Relaxed structures from a DFT study of P substituting for Al at the Σ7 (321)[-111] symmetric tilt grain boundary in CsCl-type RuAl

They can include metastable forms and reference structures, such as a clean host or a free molecule. Learned potentials proposed many of the starting structures, and made any amorphous part.

A periodic cell (Al89PRu90), relaxed in r2SCAN with the first 24 atoms held:
180
Lattice="8.6113 -6.4441 0 6.889 6.4441 0 0 0 24.3946" pbc="T T T"
Ru 3.424 -1.049 1.202
Ru 8.591 -1.049 1.202
Ru 13.757 -1.049 1.202
Al 6.037 -1.088 1.291
Al 11.203 -1.088 1.291
Al 7.759 5.356 1.291
Al 5.936 -0.895 22.916
Al 11.103 -0.895 22.916
Al 7.659 5.549 22.916
Ru 3.324 -0.909 22.984
Ru 8.491 -0.909 22.984
Ru 13.658 -0.909 22.984
Al 4.276 -3.051 24.081
Al 9.443 -3.051 24.081
Al 5.999 3.393 24.081
Ru 6.864 -3.088 24.207
Ru 12.03 -3.088 24.207
Ru 8.586 3.356 24.207
Al 7.646 -5.486 24.324
Al 4.201 0.958 24.324
Al 9.368 0.958 24.324
Ru 1.652 1.001 24.379
Ru 6.818 1.001 24.379
Ru 11.985 1.001 24.379
Ru 8.749 -5.13 2.076
Ru 5.307 1.318 2.076
Ru 10.472 1.316 2.078
Al 2.756 1.313 2.185
Al 7.922 1.311 2.186
Al 13.088 1.31 2.184
Ru 5.087 -2.878 2.708
Ru 10.253 -2.876 2.709
Ru 6.808 3.569 2.71
Al 7.675 -2.845 2.764
Al 4.231 3.6 2.769
Al 9.398 3.599 2.768
Ru 1.725 -0.54 3.622
Al 4.318 -0.543 3.63
Ru 6.892 -0.54 3.624
Al 9.486 -0.539 3.638
Ru 12.058 -0.539 3.624
Al 14.653 -0.542 3.641
Ru 6.941 -4.655 4.462
Al 9.529 -4.671 4.484
Ru 3.498 1.788 4.467
Al 6.089 1.778 4.49
Ru 8.662 1.789 4.467
Al 11.252 1.775 4.49
Ru 3.435 -2.376 5.184
Al 6 -2.382 5.164
Ru 8.6 -2.375 5.181
Al 11.166 -2.381 5.165
Ru 5.155 4.065 5.191
Al 7.724 4.065 5.164
Al 2.594 -0.077 6.013
Ru 5.17 -0.07 6.007
Al 7.763 -0.067 6.018
Ru 10.345 -0.069 6.019
Al 12.932 -0.066 6.013
Ru 6.903 6.37 6.022
Ru 10.373 -4.218 6.842
Al 7.804 -4.208 6.861
Al 4.358 2.238 6.879
Ru 6.925 2.25 6.858
Al 9.524 2.242 6.87
Ru 12.095 2.241 6.855
Al 4.295 -1.91 7.571
Ru 6.889 -1.93 7.573
Al 9.464 -1.912 7.564
Ru 12.062 -1.917 7.571
Al 6.015 4.527 7.584
Ru 8.61 4.524 7.582
Al 6.072 0.37 8.331
Al 0.871 0.376 8.407
Ru 8.627 0.402 8.42
Al 11.204 0.384 8.395
Ru 13.794 0.398 8.408
Ru 3.487 0.406 8.461
Al 11.24 -3.667 9.194
Al 6.122 -3.702 9.261
Ru 8.685 -3.719 9.287
Al 7.821 2.712 9.264
Ru 10.426 2.717 9.303
Ru 5.191 2.648 9.386
Al 2.47 -1.531 9.911
Al 7.666 -1.456 9.906
Al 12.832 -1.463 9.898
Ru 10.271 -1.455 9.975
Ru 5.115 -1.409 9.964
Ru 6.822 4.946 9.991
P 4.282 0.906 10.621
Al 7.807 -5.512 10.715
Al 9.474 0.952 10.739
Ru 1.857 0.97 10.754
Ru 6.826 0.952 10.805
Ru 12.11 0.968 10.799
Al 9.502 -3.358 11.933
Ru 6.903 -3.357 12.026
Ru 3.487 3.039 11.962
Al 11.21 3.165 11.989
Al 11.283 -0.963 12.123
Ru 13.812 -0.941 12.146
Ru 3.527 -0.822 12.067
Ru 8.635 3.135 12.056
Al 7.841 5.559 12.112
Al 6.134 -0.983 12.152
Ru 8.664 -0.951 12.155
Al 6.088 3.139 12.168
Ru 6.968 1.02 13.407
Ru 1.778 1.086 13.41
Ru 12.11 1.055 13.39
Al 7.787 -5.388 13.495
Al 4.378 1.055 13.484
Al 9.52 1.059 13.496
Ru 5.059 -1.368 14.277
Ru 10.22 -1.36 14.273
Al 2.467 -1.323 14.304
Ru 6.798 5.096 14.255
Al 7.618 -1.337 14.38
Al 12.787 -1.319 14.368
Ru 8.711 -3.584 14.924
Ru 5.252 2.862 14.911
Ru 10.433 2.863 14.909
Al 6.129 -3.615 14.97
Al 11.297 -3.606 14.986
Al 7.846 2.837 14.953
Al 0.861 0.52 15.821
Ru 3.452 0.528 15.805
Al 6.023 0.524 15.817
Ru 8.618 0.53 15.822
Al 11.19 0.525 15.822
Ru 13.786 0.532 15.819
Ru 8.58 4.659 16.628
Al 4.257 -1.775 16.685
Ru 6.847 -1.788 16.663
Al 9.427 -1.776 16.69
Ru 12.019 -1.783 16.655
Al 5.989 4.666 16.669
Al 7.774 -4.063 17.367
Ru 10.34 -4.072 17.378
Al 4.329 2.38 17.36
Ru 6.898 2.373 17.367
Al 9.496 2.386 17.359
Ru 12.062 2.375 17.374
Ru 8.597 -6.37 18.206
Al 2.569 0.072 18.199
Ru 5.152 0.077 18.208
Al 7.736 0.077 18.21
Ru 10.319 0.078 18.212
Al 12.904 0.078 18.209
Ru 3.398 -2.23 19.048
Al 11.137 -2.234 19.047
Ru 5.123 4.215 19.043
Al 7.695 4.21 19.033
Al 5.968 -2.234 19.052
Ru 8.566 -2.23 19.051
Ru 6.884 -4.511 19.772
Al 9.472 -4.524 19.763
Ru 3.439 1.933 19.768
Al 6.029 1.924 19.759
Ru 8.606 1.935 19.769
Al 11.196 1.923 19.764
Ru 1.685 -0.383 20.589
Al 4.277 -0.364 20.594
Ru 6.852 -0.381 20.594
Al 9.444 -0.364 20.596
Ru 12.019 -0.382 20.593
Al 14.611 -0.365 20.593
Al 4.188 3.738 21.447
Al 9.353 3.738 21.45
Ru 5.062 -2.694 21.471
Al 7.632 -2.706 21.451
Ru 10.229 -2.695 21.47
Ru 6.785 3.751 21.466
Al 2.631 1.488 22.093
Al 7.797 1.49 22.094
Al 12.964 1.489 22.095
Ru 8.64 -4.945 22.177
Ru 5.196 1.5 22.176
Ru 10.361 1.5 22.177

A periodic cell (Al89PRu90), relaxed in r2SCAN with the first 24 atoms held:
180
Lattice="8.6113 -6.4441 0 6.889 6.4441 0 0 0 24.3946" pbc="T T T"
Ru 3.424 -1.049 1.202
Ru 8.591 -1.049 1.202
Ru 13.757 -1.049 1.202
Al 6.037 -1.088 1.291
Al 11.203 -1.088 1.291
Al 7.759 5.356 1.291
Al 5.936 -0.895 22.916
Al 11.103 -0.895 22.916
Al 7.659 5.549 22.916
Ru 3.324 -0.909 22.984
Ru 8.491 -0.909 22.984
Ru 13.658 -0.909 22.984
Al 4.276 -3.051 24.081
Al 9.443 -3.051 24.081
Al 5.999 3.393 24.081
Ru 6.864 -3.088 24.207
Ru 12.03 -3.088 24.207
Ru 8.586 3.356 24.207
Al 7.646 -5.486 24.324
Al 4.201 0.958 24.324
Al 9.368 0.958 24.324
Ru 1.652 1.001 24.379
Ru 6.818 1.001 24.379
Ru 11.985 1.001 24.379
Ru 8.753 -5.129 2.073
Ru 5.308 1.315 2.077
Ru 10.475 1.315 2.076
Al 2.757 1.309 2.181
Al 7.924 1.308 2.187
Al 13.09 1.309 2.182
Ru 5.093 -2.877 2.708
Ru 10.26 -2.878 2.71
Ru 6.815 3.564 2.709
Al 7.68 -2.847 2.759
Al 4.236 3.598 2.767
Al 9.403 3.596 2.764
Ru 1.736 -0.544 3.625
Al 4.33 -0.542 3.637
Ru 6.901 -0.544 3.624
Al 9.496 -0.54 3.635
Ru 12.066 -0.542 3.622
Al 14.663 -0.542 3.63
Ru 6.949 -4.661 4.458
Al 9.538 -4.675 4.478
Ru 3.495 1.784 4.46
Al 6.097 1.771 4.492
Ru 8.672 1.786 4.464
Al 11.264 1.779 4.485
Ru 3.446 -2.375 5.182
Al 6.014 -2.39 5.167
Ru 8.62 -2.384 5.172
Al 11.188 -2.384 5.175
Ru 5.174 4.072 5.18
Al 7.737 4.058 5.17
Al 2.614 -0.07 6.024
Ru 5.197 -0.081 6.022
Al 7.782 -0.071 6.016
Ru 10.373 -0.07 6.012
Al 12.943 -0.08 6.013
Ru 6.918 6.372 6.008
Al 7.809 -4.203 6.843
Al 4.406 2.229 6.797
Ru 10.39 -4.201 6.897
Ru 6.945 2.234 6.866
Al 9.539 2.232 6.866
Ru 12.103 2.23 6.858
Al 9.447 -1.868 7.525
Ru 12.053 -1.969 7.615
Al 4.305 -1.903 7.565
Ru 6.898 -1.924 7.579
Al 6.028 4.524 7.571
Ru 8.63 4.517 7.581
Al 0.856 0.316 8.382
Al 11.209 0.345 8.417
Al 6.045 0.396 8.411
Ru 8.648 0.384 8.418
Ru 13.805 0.399 8.392
Ru 3.457 0.464 8.428
P 11.297 -3.746 9.052
Ru 8.769 -3.754 9.231
Al 6.163 -3.719 9.249
Ru 5.112 2.737 9.293
Al 7.853 2.73 9.253
Ru 10.446 2.717 9.282
Al 7.723 -1.495 9.897
Al 2.538 -1.443 9.9
Al 12.897 -1.408 9.919
Ru 10.379 -1.685 9.974
Ru 5.138 -1.479 9.963
Ru 6.859 4.952 9.98
Al 7.855 -5.499 10.714
Al 9.571 0.918 10.709
Ru 1.9 1.149 10.737
Al 4.449 0.91 10.77
Ru 6.995 0.961 10.782
Ru 12.161 0.96 10.797
Al 6.038 3.102 11.913
Ru 6.892 -3.344 12.037
Ru 8.608 3.14 12.035
Al 11.199 3.113 11.97
Al 6.105 -0.931 12.116
Ru 8.644 -0.916 12.125
Al 11.248 -0.916 12.122
Al 7.845 5.587 12.087
Al 9.477 -3.298 12.214
Ru 3.474 -0.912 12.155
Ru 13.833 -0.93 12.175
Ru 3.468 3.141 12.178
Ru 1.775 1.055 13.405
Ru 6.912 1.069 13.402
Ru 12.09 1.057 13.408
Al 7.772 -5.362 13.496
Al 4.325 1.061 13.526
Al 9.48 1.07 13.481
Ru 6.763 5.105 14.246
Ru 5.042 -1.355 14.261
Al 7.606 -1.316 14.345
Ru 10.218 -1.338 14.28
Al 2.426 -1.325 14.358
Al 12.751 -1.336 14.366
Ru 8.674 -3.572 14.927
Ru 5.246 2.866 14.931
Ru 10.409 2.865 14.907
Al 6.104 -3.602 14.967
Al 11.271 -3.599 14.964
Al 7.828 2.849 14.957
Al 0.836 0.532 15.816
Ru 3.427 0.536 15.83
Al 6.002 0.525 15.825
Ru 8.596 0.541 15.812
Al 11.171 0.532 15.828
Ru 13.765 0.534 15.815
Ru 6.834 -1.78 16.647
Al 4.243 -1.771 16.676
Al 9.408 -1.767 16.679
Ru 12 -1.782 16.663
Al 5.967 4.675 16.673
Ru 8.555 4.662 16.652
Al 7.757 -4.058 17.366
Ru 10.328 -4.064 17.375
Al 4.318 2.387 17.365
Ru 6.885 2.38 17.375
Al 9.484 2.387 17.358
Ru 12.049 2.38 17.374
Ru 8.583 -6.364 18.207
Al 2.553 0.078 18.213
Ru 5.138 0.08 18.212
Al 7.722 0.08 18.205
Ru 10.304 0.08 18.21
Al 12.89 0.082 18.208
Ru 3.389 -2.227 19.046
Al 5.96 -2.23 19.044
Ru 8.555 -2.225 19.047
Ru 5.111 4.219 19.047
Al 7.682 4.215 19.048
Al 11.124 -2.231 19.052
Ru 6.874 -4.507 19.772
Al 9.463 -4.519 19.762
Ru 3.431 1.936 19.771
Al 6.02 1.926 19.763
Ru 8.598 1.937 19.77
Al 11.187 1.925 19.762
Ru 1.678 -0.379 20.594
Al 4.27 -0.363 20.596
Ru 6.845 -0.379 20.592
Al 9.438 -0.361 20.595
Ru 12.012 -0.379 20.593
Al 14.604 -0.361 20.593
Al 7.626 -2.704 21.45
Al 4.182 3.74 21.449
Al 9.349 3.74 21.449
Ru 5.057 -2.692 21.469
Ru 10.224 -2.692 21.47
Ru 6.779 3.752 21.47
Al 2.627 1.491 22.096
Al 7.794 1.49 22.095
Al 12.96 1.49 22.096
Ru 8.636 -4.943 22.176
Ru 5.192 1.501 22.177
Ru 10.358 1.502 22.177

A periodic cell (Al89PRu90), relaxed in r2SCAN with the first 24 atoms held:
180
Lattice="8.6113 -6.4441 0 6.889 6.4441 0 0 0 24.3946" pbc="T T T"
Ru 3.424 -1.049 1.202
Ru 8.591 -1.049 1.202
Ru 13.757 -1.049 1.202
Al 6.037 -1.088 1.291
Al 11.203 -1.088 1.291
Al 7.759 5.356 1.291
Al 5.936 -0.895 22.916
Al 11.103 -0.895 22.916
Al 7.659 5.549 22.916
Ru 3.324 -0.909 22.984
Ru 8.491 -0.909 22.984
Ru 13.658 -0.909 22.984
Al 4.276 -3.051 24.081
Al 9.443 -3.051 24.081
Al 5.999 3.393 24.081
Ru 6.864 -3.088 24.207
Ru 12.03 -3.088 24.207
Ru 8.586 3.356 24.207
Al 7.646 -5.486 24.324
Al 4.201 0.958 24.324
Al 9.368 0.958 24.324
Ru 1.652 1.001 24.379
Ru 6.818 1.001 24.379
Ru 11.985 1.001 24.379
Ru 8.758 -5.151 2.075
Ru 5.317 1.295 2.077
Ru 10.48 1.296 2.075
Al 2.765 1.289 2.186
Al 7.931 1.291 2.184
Al 13.096 1.29 2.179
Ru 5.108 -2.899 2.696
Ru 10.276 -2.901 2.694
Ru 6.83 3.544 2.698
Al 7.696 -2.865 2.75
Al 4.25 3.577 2.752
Al 9.417 3.579 2.754
Ru 1.749 -0.571 3.621
Al 4.343 -0.573 3.632
Ru 6.914 -0.568 3.619
Al 9.509 -0.572 3.626
Ru 12.081 -0.571 3.616
Al 14.676 -0.576 3.63
Ru 6.97 -4.693 4.443
Al 9.559 -4.703 4.473
Al 6.118 1.74 4.487
Al 11.28 1.742 4.476
Ru 3.529 1.75 4.455
Ru 8.691 1.754 4.456
Al 6.032 -2.421 5.149
Ru 3.467 -2.413 5.176
Ru 8.636 -2.41 5.169
Al 11.201 -2.424 5.153
Ru 5.191 4.026 5.172
Al 7.756 4.02 5.16
Al 2.634 -0.121 6.013
Ru 5.215 -0.118 6.014
Al 7.797 -0.113 6.002
Ru 10.381 -0.118 6.002
Al 12.966 -0.116 5.991
Ru 6.942 6.325 6.006
Ru 10.403 -4.262 6.827
Al 7.835 -4.249 6.813
Al 9.565 2.197 6.844
Ru 12.131 2.191 6.83
Al 4.396 2.188 6.853
Ru 6.967 2.189 6.854
Al 4.337 -1.974 7.574
Ru 6.929 -1.976 7.556
Al 9.512 -1.969 7.566
Ru 12.101 -1.97 7.559
Al 6.063 4.479 7.567
Ru 8.646 4.461 7.577
Al 0.926 0.321 8.394
Ru 3.51 0.326 8.4
Al 6.088 0.325 8.404
Ru 8.686 0.343 8.377
Al 11.259 0.327 8.371
Ru 13.85 0.347 8.363
Al 6.163 -3.779 9.213
Al 11.354 -3.788 9.165
Ru 8.721 -3.795 9.275
Ru 5.291 2.65 9.284
Al 7.888 2.636 9.274
Ru 10.455 2.632 9.274
Al 2.584 -1.55 9.91
Al 7.746 -1.483 9.851
Al 12.923 -1.509 9.879
Ru 5.191 -1.554 9.99
Ru 10.373 -1.552 9.981
Ru 6.916 4.888 9.979
Al 7.837 -5.686 10.68
Al 4.416 0.84 10.716
Al 9.562 0.801 10.728
Ru 7.03 0.814 10.818
Ru 1.849 0.906 10.777
Ru 12.187 0.884 10.753
P 9.581 -3.409 11.412
Al 11.281 3.048 11.846
Ru 7.143 -3.495 11.878
Al 6.063 3.002 11.859
Ru 11.902 -3.324 11.998
Ru 8.667 3.068 11.991
Al 11.323 -0.893 12.148
Al 7.86 5.482 12.137
Ru 8.763 -1.285 12.225
Al 6.193 -1.103 12.152
Ru 13.825 -1.083 12.204
Ru 3.532 -1.001 12.207
Ru 6.882 1.007 13.396
Ru 1.664 1.138 13.395
Ru 12.072 1.093 13.402
Al 7.697 -5.395 13.531
Al 4.239 1.134 13.466
Al 9.435 1.076 13.476
Ru 4.991 -1.244 14.294
Ru 10.203 -1.238 14.313
Ru 6.744 5.164 14.291
Al 2.373 -1.25 14.385
Al 7.566 -1.246 14.44
Al 12.739 -1.237 14.42
Ru 8.645 -3.523 14.926
Ru 5.206 2.925 14.868
Al 7.792 2.865 14.934
Ru 10.382 2.926 14.883
Al 6.064 -3.55 14.989
Al 11.229 -3.54 14.984
Al 0.817 0.584 15.842
Ru 3.403 0.595 15.807
Al 5.983 0.606 15.837
Ru 8.588 0.593 15.833
Al 11.162 0.613 15.847
Ru 13.747 0.594 15.855
Al 4.199 -1.736 16.691
Ru 6.79 -1.736 16.68
Al 9.377 -1.735 16.697
Ru 11.972 -1.736 16.674
Al 5.933 4.708 16.687
Ru 8.521 4.696 16.657
Al 7.747 -4.006 17.376
Ru 10.309 -4.027 17.387
Al 4.299 2.43 17.355
Ru 6.867 2.423 17.374
Al 9.47 2.434 17.363
Ru 12.034 2.425 17.396
Ru 8.562 -6.332 18.219
Al 2.534 0.111 18.206
Ru 5.111 0.117 18.208
Al 7.698 0.118 18.218
Ru 10.282 0.117 18.216
Al 12.866 0.113 18.228
Ru 3.368 -2.196 19.056
Al 5.939 -2.195 19.068
Ru 8.537 -2.194 19.058
Al 11.108 -2.199 19.059
Ru 5.093 4.244 19.055
Al 7.663 4.244 19.054
Ru 6.859 -4.481 19.78
Al 9.447 -4.494 19.768
Al 6.003 1.948 19.76
Ru 3.413 1.962 19.772
Ru 8.579 1.964 19.774
Al 11.169 1.95 19.772
Ru 1.668 -0.358 20.597
Ru 6.833 -0.354 20.602
Ru 12 -0.357 20.603
Al 4.261 -0.337 20.597
Al 9.426 -0.337 20.599
Al 14.593 -0.34 20.6
Ru 5.044 -2.677 21.474
Al 7.614 -2.691 21.454
Ru 10.211 -2.677 21.471
Al 4.169 3.752 21.451
Ru 6.766 3.765 21.471
Al 9.336 3.752 21.453
Al 2.623 1.504 22.1
Al 7.79 1.505 22.101
Al 12.957 1.505 22.103
Ru 8.632 -4.931 22.182
Ru 5.187 1.514 22.179
Ru 10.353 1.513 22.182

A slab (Al89PRu90, net moment 7.3 μB), relaxed in r2SCAN with the first 24 atoms held:
180
Lattice="8.6113 -6.4441 0 6.889 6.4441 0 0 0 36.19" pbc="T T F"
Al 6.046 -1.102 15.931
Al 11.212 -1.102 15.931
Al 7.768 5.342 15.931
Ru 3.434 -1.059 16.024
Ru 8.601 -1.059 16.024
Ru 13.768 -1.059 16.024
Ru 1.659 0.991 17.229
Ru 6.826 0.991 17.229
Ru 11.992 0.991 17.229
Al 7.652 -5.491 17.29
Al 4.207 0.953 17.29
Al 9.374 0.953 17.29
Ru 6.867 -3.093 17.421
Ru 12.033 -3.093 17.421
Ru 8.589 3.351 17.421
Al 4.282 -3.061 17.555
Al 9.449 -3.061 17.555
Al 6.005 3.383 17.555
Ru 3.332 -0.911 18.633
Ru 8.499 -0.911 18.633
Ru 13.665 -0.911 18.633
Al 5.945 -0.894 18.704
Al 11.111 -0.894 18.704
Al 7.667 5.55 18.704
Al 7.63 -5.663 6.505
Al 4.185 0.781 6.505
Al 9.352 0.781 6.505
Ru 1.623 0.767 6.578
Ru 6.79 0.767 6.578
Ru 11.957 0.767 6.578
Ru 5.246 -1.434 7.225
Ru 10.412 -1.434 7.225
Ru 6.968 5.01 7.225
Al 2.677 -1.514 7.281
Al 7.843 -1.514 7.281
Al 13.01 -1.514 7.281
Ru 8.778 -3.811 7.876
Ru 5.334 2.633 7.876
Ru 10.5 2.633 7.876
Al 6.173 -3.741 7.994
Al 11.34 -3.741 7.994
Al 7.895 2.703 7.994
Ru 3.468 0.365 8.843
Ru 8.635 0.365 8.843
Ru 13.802 0.365 8.843
Al 0.883 0.329 8.906
Al 6.05 0.329 8.906
Al 11.217 0.329 8.906
Ru 6.952 -1.952 9.628
Ru 12.118 -1.952 9.628
Al 4.36 -1.943 9.614
Al 9.526 -1.943 9.614
Al 6.082 4.501 9.615
Ru 8.674 4.492 9.628
Al 7.851 -4.228 10.344
Al 4.407 2.216 10.344
Al 9.574 2.216 10.344
Ru 10.421 -4.228 10.375
Ru 6.976 2.216 10.375
Ru 12.143 2.216 10.375
Al 2.618 -0.106 11.22
Ru 5.199 -0.101 11.215
Al 7.785 -0.106 11.22
Ru 10.365 -0.101 11.215
Al 12.952 -0.106 11.22
Ru 6.921 6.343 11.215
Ru 3.467 -2.401 12.016
Al 6.037 -2.399 12.049
Ru 8.633 -2.401 12.016
Al 11.204 -2.399 12.049
Ru 5.189 4.043 12.016
Al 7.76 4.045 12.049
Al 9.552 -4.682 12.733
Al 6.108 1.762 12.733
Al 11.274 1.762 12.733
Ru 6.961 -4.679 12.75
Ru 3.517 1.765 12.75
Ru 8.684 1.765 12.75
Ru 1.738 -0.558 13.602
Al 4.332 -0.571 13.589
Ru 6.904 -0.558 13.602
Al 9.499 -0.571 13.589
Ru 12.071 -0.558 13.602
Al 14.666 -0.571 13.589
Al 7.701 -2.862 14.444
Al 4.257 3.582 14.444
Al 9.424 3.582 14.444
Ru 5.109 -2.897 14.514
Ru 10.275 -2.896 14.514
Ru 6.831 3.547 14.514
Al 2.777 1.297 15.032
Al 7.944 1.297 15.032
Al 13.111 1.297 15.032
Ru 8.771 -5.15 15.142
Ru 5.326 1.294 15.141
Ru 10.493 1.294 15.142
Ru 8.639 -4.949 19.432
Ru 5.195 1.494 19.433
Ru 10.362 1.497 19.433
Al 2.627 1.493 19.509
Al 7.794 1.492 19.51
Al 12.96 1.494 19.509
Ru 10.235 -2.689 20.149
Ru 6.791 3.755 20.148
Ru 5.068 -2.688 20.152
Al 7.637 -2.707 20.168
Al 4.194 3.737 20.169
Al 9.361 3.737 20.172
Ru 1.689 -0.379 21.027
Al 4.284 -0.358 21.032
Ru 6.854 -0.38 21.029
Al 9.449 -0.358 21.026
Ru 12.022 -0.379 21.027
Al 14.617 -0.357 21.028
Ru 6.865 -4.506 21.833
Al 9.452 -4.521 21.84
Ru 3.422 1.936 21.832
Al 6.006 1.923 21.84
Ru 8.586 1.933 21.834
Al 11.174 1.924 21.842
Ru 3.398 -2.216 22.576
Al 5.973 -2.217 22.594
Ru 8.561 -2.216 22.569
Al 11.134 -2.222 22.575
Ru 5.118 4.229 22.571
Al 7.689 4.222 22.572
Ru 8.578 -6.357 23.432
Al 2.557 0.083 23.413
Ru 5.136 0.088 23.438
Al 7.718 0.074 23.418
Ru 10.301 0.083 23.427
Al 12.888 0.084 23.414
Ru 10.308 -4.066 24.216
Al 7.725 -4.04 24.209
Al 4.286 2.397 24.21
Ru 6.863 2.377 24.218
Al 9.45 2.39 24.211
Ru 12.029 2.383 24.221
Al 4.257 -1.765 24.978
Ru 6.839 -1.755 25.017
Al 9.413 -1.776 24.961
Ru 12.001 -1.762 24.973
Al 5.974 4.676 24.972
Ru 8.558 4.681 24.963
Ru 3.436 0.547 25.807
Ru 8.597 0.531 25.805
Al 0.862 0.554 25.841
Al 11.189 0.551 25.827
Ru 13.763 0.551 25.805
Al 6.031 0.553 25.861
Al 6.006 -3.601 26.623
Ru 8.586 -3.611 26.591
Al 11.168 -3.612 26.598
Ru 5.144 2.837 26.598
Al 7.726 2.84 26.599
Ru 10.314 2.836 26.589
Al 2.524 -1.322 27.273
Al 12.916 -1.322 27.293
Ru 6.856 5.152 27.344
Ru 5.107 -1.29 27.377
Al 7.729 -1.31 27.397
Ru 10.332 -1.296 27.356
Al 7.741 -5.451 28.203
Al 4.355 1.04 28.195
Al 9.457 1.04 28.16
Ru 12.03 0.941 28.305
Ru 1.797 0.963 28.322
Ru 6.938 1.027 28.322
Al 4.337 -3.187 28.919
Al 9.428 -3.2 28.909
Al 6.002 3.332 28.942
Ru 6.878 -3.141 28.997
Ru 11.98 -3.061 28.968
Ru 8.619 3.376 28.986
P 11.132 -0.91 29.493
Ru 3.306 -0.919 29.61
Al 6.02 -0.885 29.666
Ru 8.763 -0.879 29.685
Ru 13.588 -0.879 29.668
Al 7.54 5.585 29.695
